Relaxed structures: GaAs0.5Sb0.5/In0.25Al0.75As0.75Sb0.25 on InP(001)

Each layer is strained to the substrate's lattice, and an alloy is one quasirandom cell.

A superlattice of the two layers (Al20As31Ga24In4Sb17), relaxed in r2SCAN:
96
Lattice="8.3226 0 0 0 8.3226 0 0 0 35.2786" pbc="T T T"
Ga 4.273 4.171 0.678
Ga 4.171 8.318 0.721
Ga 0.006 0.014 0.84
Ga 8.205 4.143 0.821
As 2.104 0.014 2.179
As 6.229 0.008 2.17
Sb 2.103 4.159 2.208
As 6.211 4.152 2.222
Ga 6.224 2.063 3.604
Ga 6.284 6.255 3.554
Ga 2.022 6.358 3.644
Ga 2.106 1.978 3.691
As 8.298 2.046 5.011
As 8.287 6.283 5.014
As 4.194 2.03 5.065
Sb 4.184 6.273 5.128
Ga 8.316 4.161 6.356
Ga 8.234 0.009 6.464
Ga 4.163 4.026 6.501
Ga 4.271 0.116 6.614
Sb 2.049 0.038 8.029
As 6.295 0.047 8.009
Sb 2.036 4.119 8.017
Sb 6.283 4.132 8.016
Ga 6.248 6.364 9.436
Ga 2.082 6.241 9.549
Ga 6.349 1.975 9.55
Ga 1.958 2.076 9.664
Sb 4.187 2.047 11.086
As 8.278 2.033 11.086
Sb 4.2 6.283 11.085
Sb 8.288 6.273 11.073
Ga 8.214 4.048 12.489
Ga 8.313 0.098 12.624
Ga 4.28 4.16 12.618
Ga 4.158 0.009 12.738
Sb 2.036 4.137 14.015
As 6.296 4.125 14.024
As 2.031 0.045 14.074
As 6.279 0.033 14.067
Ga 6.355 6.224 15.372
Ga 6.26 2.096 15.485
Ga 1.933 6.334 15.465
Ga 2.059 2.011 15.579
Sb 4.176 6.233 16.832
As 4.191 2.09 16.894
As 8.273 6.248 16.941
As 8.287 2.074 16.962
Al 4.284 0.085 18.297
Al 8.313 4.16 18.343
Al 8.196 8.32 18.335
Al 4.15 4.077 18.361
As 6.225 4.157 19.725
As 6.201 0.001 19.819
As 2.08 4.153 19.756
Sb 2.115 8.314 19.774
Al 6.155 2.121 21.147
Al 2.173 2.182 21.243
Al 6.138 6.194 21.167
Al 2.187 6.125 21.267
As 4.196 2.217 22.647
Sb 8.294 2.033 22.668
As 4.197 6.092 22.711
Sb 8.291 6.279 22.715
In 4.232 0.021 24.128
Al 4.188 4.118 24.249
Al 8.198 0.025 24.327
In 0.001 4.126 24.439
Sb 2.023 0.084 25.811
As 6.269 0.102 25.819
As 2.235 4.059 25.816
As 6.105 4.06 25.808
Al 6.224 2.108 27.292
In 6.228 6.222 27.287
Al 2.11 2.178 27.396
In 2.105 6.15 27.397
As 8.294 2.142 28.743
As 4.201 2.108 28.753
As 4.205 6.223 28.931
As 8.29 6.201 28.924
Al 4.247 0.038 30.134
Al 8.232 0.044 30.151
Al 4.197 4.131 30.231
Al 8.296 4.132 30.285
Sb 2.101 0.021 31.646
As 6.215 0.024 31.599
As 2.123 4.143 31.624
As 6.212 4.143 31.67
Al 6.138 2.061 33.031
Al 6.15 6.265 33.003
Al 2.208 2.195 33.138
Al 2.196 6.132 33.108
Sb 8.301 2.084 34.54
As 4.207 6.242 34.543
As 4.208 2.086 34.574
Sb 8.301 6.235 34.556
